Relaxed structures: P-1 Ca2V2O7(001) on I-42d CuInS2(110)

2 cells of Ca2V2O7(001) on 2 of CuInS2(110), with [010] along [1-11]; the film is strained by −0.5% and −5.0% in the plane and +2.7% along its normal. The learned potential PET-MAD placed the film on the substrate, for up to three pairs of terminations. DFT then relaxed up to 6 Å on each side of the interface, with the rest of the substrate held and the rest of the film rigid, and the same atoms of each slab alone.

The strained slab of P-1 Ca2V2O7(001) alone (24 Ca, 84 O and 24 V atoms), relaxed in r2SCAN+rVV10:
132
Lattice="6.7768 0 0 2.1414 12.7362 0 0 0 32" pbc="T T F"
O 1.328 5.392 6.821
O 2.405 11.759 6.822
O 0.678 1.823 7.372
O 1.753 8.192 7.37
O 3.218 2.711 7.508
O 5.661 4.192 7.491
O 4.294 9.078 7.512
O 6.736 10.561 7.49
Ca 3.473 4.922 7.654
Ca 4.549 11.29 7.655
Ca 5.279 1.927 8.024
Ca 6.356 8.296 8.023
V 7.109 4.923 8.055
V 8.184 11.292 8.055
V 1.887 2.138 8.406
V 2.961 8.506 8.407
O 2.702 0.515 8.719
O 3.771 6.881 8.719
O 1.392 3.886 9.047
O 6.727 6.276 9.015
O 2.465 10.254 9.049
O 7.8 12.644 9.015
O 4.029 4.786 9.973
O 5.102 11.156 9.973
O 5.444 2.455 10.245
O 6.515 8.824 10.245
O 1.46 1.777 10.275
O 2.531 8.145 10.275
V 2.284 0.212 10.558
V 3.354 6.579 10.558
V 4.862 3.785 11.098
V 5.933 10.154 11.098
Ca 5.781 0.442 11.303
O 2.079 5.802 11.324
Ca 6.85 6.81 11.303
O 3.151 12.17 11.324
O 3.473 0.56 11.649
Ca 1.524 3.628 11.638
O 4.543 6.927 11.649
Ca 2.595 9.996 11.638
O 6.18 4.561 11.893
O 7.251 10.929 11.893
O 3.78 3.254 12.275
O 4.851 9.622 12.275
O 1.07 1.933 13.275
O 2.141 8.301 13.275
O 5.44 0.674 13.676
O 6.511 7.042 13.676
Ca 3.333 1.603 13.875
O 1.365 4.669 13.86
Ca 4.403 7.971 13.875
O 2.435 11.037 13.86
Ca 5.837 4.785 14.285
O 3.82 5.837 14.252
Ca 6.907 11.154 14.285
O 4.891 12.205 14.252
V 6.759 1.448 14.483
V 7.83 7.816 14.483
V 2.521 5.057 14.979
V 3.592 11.425 14.979
O 3.382 3.484 15.207
O 4.452 9.852 15.207
O 6.265 2.78 15.377
O 7.335 9.149 15.377
O 0.737 0.397 15.63
O 1.807 6.765 15.63
O 3.648 1.362 16.371
O 4.718 7.73 16.371
O 5.977 5.345 16.628
O 7.048 11.713 16.628
O 2.08 4.644 16.794
O 3.15 11.012 16.794
V 2.933 3.07 17.022
V 4.004 9.438 17.022
V 4.4 0.309 17.518
V 5.471 6.677 17.518
O 1.634 2.29 17.749
Ca 6.393 3.339 17.72
O 2.704 8.658 17.749
Ca 7.464 9.707 17.72
Ca 1.048 0.155 18.125
O 4.089 3.453 18.143
Ca 2.118 6.523 18.125
O 5.159 9.821 18.143
O 5.716 1.084 18.329
O 6.787 7.452 18.329
O 4.381 6.19 18.723
O 5.452 12.558 18.723
O 1.671 4.869 19.723
O 2.742 11.237 19.723
O 6.049 3.57 20.111
O 7.119 9.938 20.111
O 0.911 1.19 20.345
O 1.982 7.558 20.345
Ca 3.927 4.508 20.372
Ca 4.998 10.876 20.372
Ca 5.379 1.324 20.709
O 3.363 2.329 20.664
Ca 6.449 7.692 20.709
O 4.434 8.697 20.664
V 7.368 4.341 20.903
V 8.438 10.709 20.903
V 2.095 1.549 21.436
V 3.165 7.917 21.436
O 2.933 0 21.727
O 4.004 6.368 21.727
O 6.794 5.671 21.756
O 7.864 12.039 21.756
O 1.421 3.332 22.023
O 2.492 9.7 22.023
O 5.505 1.862 22.99
O 4.046 4.246 22.957
O 6.576 8.23 22.99
O 5.117 10.614 22.957
O 1.649 1.224 23.282
O 2.72 7.593 23.282
V 3.559 5.989 23.606
V 4.63 12.357 23.606
V 5.114 3.212 23.947
V 6.185 9.58 23.947
Ca 6.963 6.206 23.974
Ca 8.034 12.574 23.974
Ca 1.965 3.199 24.33
Ca 3.035 9.567 24.33
O 6.56 3.941 24.516
O 2.244 5.413 24.527
O 7.63 10.309 24.516
O 3.315 11.781 24.527
O 4.78 6.306 24.627
O 5.851 12.674 24.627
O 4.112 2.74 25.175
O 5.182 9.108 25.175

The interface (24 Ca, 24 Cu, 24 In, 84 O, 48 S and 24 V atoms), relaxed in r2SCAN+rVV10:
228
Lattice="6.7768 0 0 2.1414 12.7362 0 0 0 56" pbc="T T F"
S 1.046 3.769 6.878
S 5.505 10.137 6.878
S 5.702 0.843 7.002
S 3.384 7.211 7.002
In 1.35 5.997 7.61
In 5.809 12.365 7.61
Cu 5.923 2.984 7.678
Cu 3.605 9.352 7.678
Cu 2.058 3.312 8.859
S 4.342 3.916 8.947
Cu 6.517 9.68 8.859
S 2.024 10.284 8.947
In 0.067 0.03 9.027
In 4.526 6.399 9.027
S 2.329 0.976 9.167
S 6.788 7.344 9.167
S 1.138 4.064 10.852
S 5.597 10.432 10.852
Cu 3.407 -0.001 10.961
In 5.593 3.179 10.961
Cu 1.089 6.367 10.961
In 3.276 9.547 10.961
S 5.591 0.704 11.086
S 3.273 7.072 11.086
S 2.187 0.704 12.798
S 6.646 7.072 12.798
Cu 0 0 12.911
In 2.23 3.184 12.911
Cu 4.459 6.368 12.911
In 6.689 9.552 12.911
S 4.546 4.072 13.024
S 2.228 10.441 13.024
S 5.705 0.888 14.742
S 3.387 7.257 14.742
In 3.388 0 14.854
Cu 5.618 3.184 14.854
In 1.071 6.368 14.854
Cu 3.3 9.552 14.854
S 1.028 3.888 14.967
S 5.487 10.256 14.967
S 4.416 3.888 16.685
S 2.099 10.256 16.685
In 0 0 16.798
Cu 2.23 3.184 16.798
In 4.459 6.368 16.798
Cu 6.689 9.552 16.798
S 2.316 0.888 16.911
S 6.775 7.257 16.911
S 1.157 4.072 18.629
S 5.617 10.441 18.629
Cu 3.388 0 18.741
In 5.618 3.184 18.741
Cu 1.071 6.368 18.741
In 3.3 9.552 18.741
S 5.575 0.704 18.854
S 3.257 7.072 18.854
S 2.187 0.704 20.572
S 6.646 7.072 20.572
Cu 0 0 20.685
In 2.23 3.184 20.685
Cu 4.459 6.368 20.685
In 6.689 9.552 20.685
S 4.546 4.072 20.798
S 2.228 10.441 20.798
S 5.705 0.888 22.516
S 3.387 7.257 22.516
In 3.388 0 22.628
Cu 5.618 3.184 22.628
In 1.071 6.368 22.628
Cu 3.3 9.552 22.628
S 1.028 3.888 22.741
S 5.487 10.256 22.741
S 4.441 3.931 24.423
Cu 2.279 3.171 24.531
S 2.085 10.234 24.476
In 2.162 12.708 24.548
In 4.433 6.418 24.616
Cu 6.661 9.558 24.597
S 2.333 0.886 24.704
S 6.772 7.261 24.716
S 1.252 4.172 26.336
In 5.77 3.175 26.379
S 5.545 10.478 26.387
S 5.575 0.717 26.581
In 3.226 9.625 26.622
Cu 3.313 0.044 26.658
Cu 7.696 6.447 26.7
S 3.185 7.13 26.673
Cu 4.824 6.261 27.884
Cu 2.563 12.702 27.936
In 2.506 3.163 28.192
S 4.793 4.067 28.43
In 6.621 9.431 28.364
S 2.376 0.789 28.604
S 2.033 10.568 28.599
S 6.726 7.038 28.678
O 5.061 10.166 29.689
O 1.883 4.251 29.951
O 6.293 2.083 30.889
O 2.762 6.894 30.936
O 3.152 12.211 30.876
V 4.522 11.007 31.021
V 2.858 5.081 31.119
O 7.342 8.964 31.147
Ca 6.672 4.305 31.381
O 4.452 4.7 31.37
V 0.565 1.02 31.653
O 5.88 11.745 31.715
V 1.28 7.59 31.768
Ca 8.109 10.908 31.897
O 3.706 9.874 32.029
O 6.752 6.544 32.113
Ca 4.77 7.691 32.094
Ca 4.137 1.273 32.228
O 1.831 1.81 32.438
O 2.008 4.734 32.494
O 6.234 0.358 32.776
O 1.921 7.963 33.273
O 4.258 2.886 33.839
O 5.525 9.13 33.875
O 6.698 4.121 34.109
O 4.906 6.433 34.187
O 7.913 10.572 34.237
O 4.096 0.204 34.39
Ca 2.044 3.282 34.408
Ca 3.242 9.613 34.455
O 3.791 11.787 34.603
Ca 7.273 6.458 34.674
Ca 6.416 0.062 34.99
V 5.405 3.401 34.977
O 2.488 5.427 35.015
V 6.584 9.759 35.024
V 3.899 6.154 35.494
V 5.054 12.533 35.454
O 1.983 1.348 35.703
O 3.195 7.797 35.719
O 5.956 2.098 35.892
O 7.104 8.449 35.934
O 4.673 4.466 36.131
O 5.743 10.835 36.131
O 1.762 3.502 36.872
O 2.832 9.87 36.872
O 7.28 5.886 37.129
O 8.351 12.254 37.129
O 3.33 0.219 37.295
O 4.4 6.587 37.295
V 2.476 1.793 37.522
V 3.547 8.161 37.522
V 1.009 4.555 38.018
V 2.08 10.923 38.018
Ca 5.793 1.524 38.22
O 3.776 2.573 38.249
Ca 6.864 7.892 38.22
O 4.846 8.941 38.249
O 1.321 1.41 38.643
Ca 4.362 4.708 38.626
O 2.391 7.778 38.643
Ca 5.432 11.076 38.626
O 6.47 3.779 38.829
O 7.541 10.147 38.829
O 2.099 5.042 39.224
O 3.169 11.41 39.224
O 4.809 6.363 40.224
O 5.879 12.731 40.224
O 6.145 1.254 40.625
O 7.215 7.622 40.625
Ca 1.476 0.325 40.824
O 4.514 3.626 40.808
Ca 2.546 6.693 40.824
O 5.585 9.995 40.808
O 2.059 2.459 41.201
Ca 6.819 3.51 41.234
O 3.129 8.827 41.201
Ca 7.89 9.878 41.234
V 4.826 0.479 41.432
V 5.896 6.847 41.432
V 3.358 3.239 41.927
V 4.428 9.607 41.927
O 2.497 4.811 42.155
O 3.568 11.179 42.155
O 6.391 5.515 42.326
O 7.462 11.883 42.326
O 4.071 1.531 42.579
O 5.142 7.899 42.579
O 1.161 0.566 43.32
O 2.231 6.934 43.32
O 6.679 2.95 43.577
O 7.749 9.319 43.577
O 3.795 3.629 43.748
O 4.865 9.997 43.748
V 2.949 5.21 43.981
V 4.019 11.578 43.981
V 0.378 1.61 44.451
V 1.448 7.978 44.451
Ca 6.292 4.978 44.601
O 4.27 5.996 44.62
Ca 7.363 11.346 44.601
O 5.341 12.364 44.62
Ca 3.667 1.792 45.106
O 1.822 4.88 45.136
Ca 4.738 8.16 45.106
O 2.893 11.248 45.136
O 5.787 0.867 45.187
O 6.857 7.235 45.187
O 1.392 2.064 45.74
O 2.462 8.432 45.74
O 4.091 3.443 46.888
O 6.546 4.738 46.938
O 5.161 9.811 46.888
O 7.617 11.106 46.938
O 3.697 0.599 47.098
O 4.768 6.967 47.098
Ca 6.052 0.585 47.479
Ca 1.798 3.569 47.524
Ca 7.123 6.953 47.479
Ca 2.869 9.937 47.524
V 5.341 3.975 47.892
O 2.269 5.827 47.947
V 6.411 10.343 47.892
O 3.34 12.195 47.947
V 2.688 0.199 48.38
V 3.759 6.567 48.38
O 6.203 2.657 48.475
O 7.274 9.025 48.475
O 2.349 1.655 49.083
O 4.774 5.177 49.091
O 3.419 8.023 49.083
O 5.845 11.545 49.091

The strained slab of P-1 Ca2V2O7(001) alone (24 Ca, 84 O and 24 V atoms), relaxed in r2SCAN+rVV10:
132
Lattice="6.7768 0 0 2.1414 12.7362 0 0 0 32" pbc="T T F"
O 3.467 3.36 6.645
O 2.121 6.202 6.643
O 4.537 9.73 6.639
O 3.195 12.572 6.644
O 6.389 2.343 7.257
O 7.456 8.71 7.254
V 3.134 4.807 7.36
V 4.208 11.176 7.359
V 0.483 1.032 7.845
O 4.624 5.542 7.809
V 1.551 7.399 7.843
O 5.699 11.908 7.809
Ca 4.03 1.43 8.224
Ca 5.1 7.801 8.221
Ca 6.536 4.412 8.267
Ca 7.613 10.779 8.264
O 2.112 4.405 8.631
O 3.187 10.772 8.63
O 6.057 0.263 8.799
O 7.125 6.632 8.799
O 1.727 1.576 8.857
O 2.795 7.945 8.854
O 4.451 2.959 9.989
O 5.52 9.325 9.99
O 4.015 0.154 10.597
Ca 2.177 3.24 10.624
O 6.828 4.141 10.565
O 5.085 6.521 10.597
Ca 3.247 9.608 10.624
O 7.898 10.509 10.563
Ca 6.326 0.047 11.127
O 2.633 5.408 11.098
Ca 7.396 6.416 11.127
O 3.704 11.776 11.098
V 5.454 3.401 11.294
V 6.524 9.769 11.293
V 3.952 6.193 11.748
V 5.023 12.561 11.748
O 2.029 1.407 11.977
O 3.1 7.775 11.976
O 5.906 2.047 12.173
O 6.977 8.415 12.173
O 4.668 4.468 12.403
O 5.739 10.836 12.403
O 1.757 3.503 13.145
O 2.828 9.871 13.145
O 7.276 5.888 13.401
O 8.346 12.256 13.401
O 3.325 0.221 13.567
O 4.396 6.589 13.567
V 2.472 1.795 13.795
V 3.543 8.163 13.795
V 1.005 4.556 14.291
V 2.075 10.924 14.291
Ca 5.789 1.526 14.493
O 3.771 2.575 14.522
Ca 6.859 7.894 14.493
O 4.842 8.943 14.522
O 1.316 1.412 14.916
Ca 4.358 4.71 14.898
O 2.387 7.78 14.916
Ca 5.428 11.078 14.898
O 6.466 3.781 15.102
O 7.536 10.149 15.102
O 2.094 5.043 15.496
O 3.165 11.411 15.496
O 4.804 6.364 16.497
O 5.875 12.732 16.497
O 6.14 1.255 16.897
O 7.211 7.623 16.897
Ca 1.471 0.327 17.096
O 4.51 3.628 17.081
Ca 2.542 6.695 17.096
O 5.58 9.996 17.081
O 2.054 2.461 17.474
Ca 6.815 3.512 17.506
O 3.125 8.829 17.474
Ca 7.885 9.88 17.506
V 4.821 0.481 17.704
V 5.892 6.849 17.704
V 3.353 3.24 18.2
V 4.424 9.608 18.2
O 2.493 4.813 18.428
O 3.564 11.181 18.428
O 6.387 5.517 18.598
O 7.457 11.885 18.598
O 4.067 1.532 18.851
O 5.138 7.9 18.851
O 1.156 0.568 19.593
O 2.227 6.936 19.593
O 6.674 2.952 19.849
O 7.745 9.32 19.849
O 3.79 3.631 20.021
O 4.861 9.999 20.021
V 2.944 5.212 20.253
V 4.015 11.58 20.253
V 0.373 1.612 20.724
V 1.444 7.98 20.724
Ca 6.288 4.98 20.874
O 4.266 5.998 20.893
Ca 7.358 11.348 20.874
O 5.336 12.366 20.893
Ca 3.663 1.793 21.379
O 1.818 4.881 21.409
Ca 4.733 8.161 21.379
O 2.889 11.249 21.409
O 5.782 0.869 21.459
O 6.853 7.237 21.459
O 1.387 2.065 22.013
O 2.458 8.433 22.013
O 4.086 3.445 23.16
O 6.542 4.74 23.211
O 5.157 9.813 23.16
O 7.612 11.108 23.211
O 3.693 0.601 23.371
O 4.763 6.969 23.371
Ca 6.048 0.587 23.751
Ca 1.794 3.571 23.796
Ca 7.118 6.955 23.751
Ca 2.865 9.939 23.796
V 5.336 3.977 24.164
O 2.265 5.828 24.219
V 6.407 10.345 24.164
O 3.335 12.196 24.219
V 2.684 0.2 24.653
O 6.199 2.659 24.748
V 3.755 6.568 24.653
O 7.269 9.027 24.748
O 2.344 1.657 25.355
O 4.769 5.179 25.363
O 3.415 8.025 25.355
O 5.84 11.547 25.363
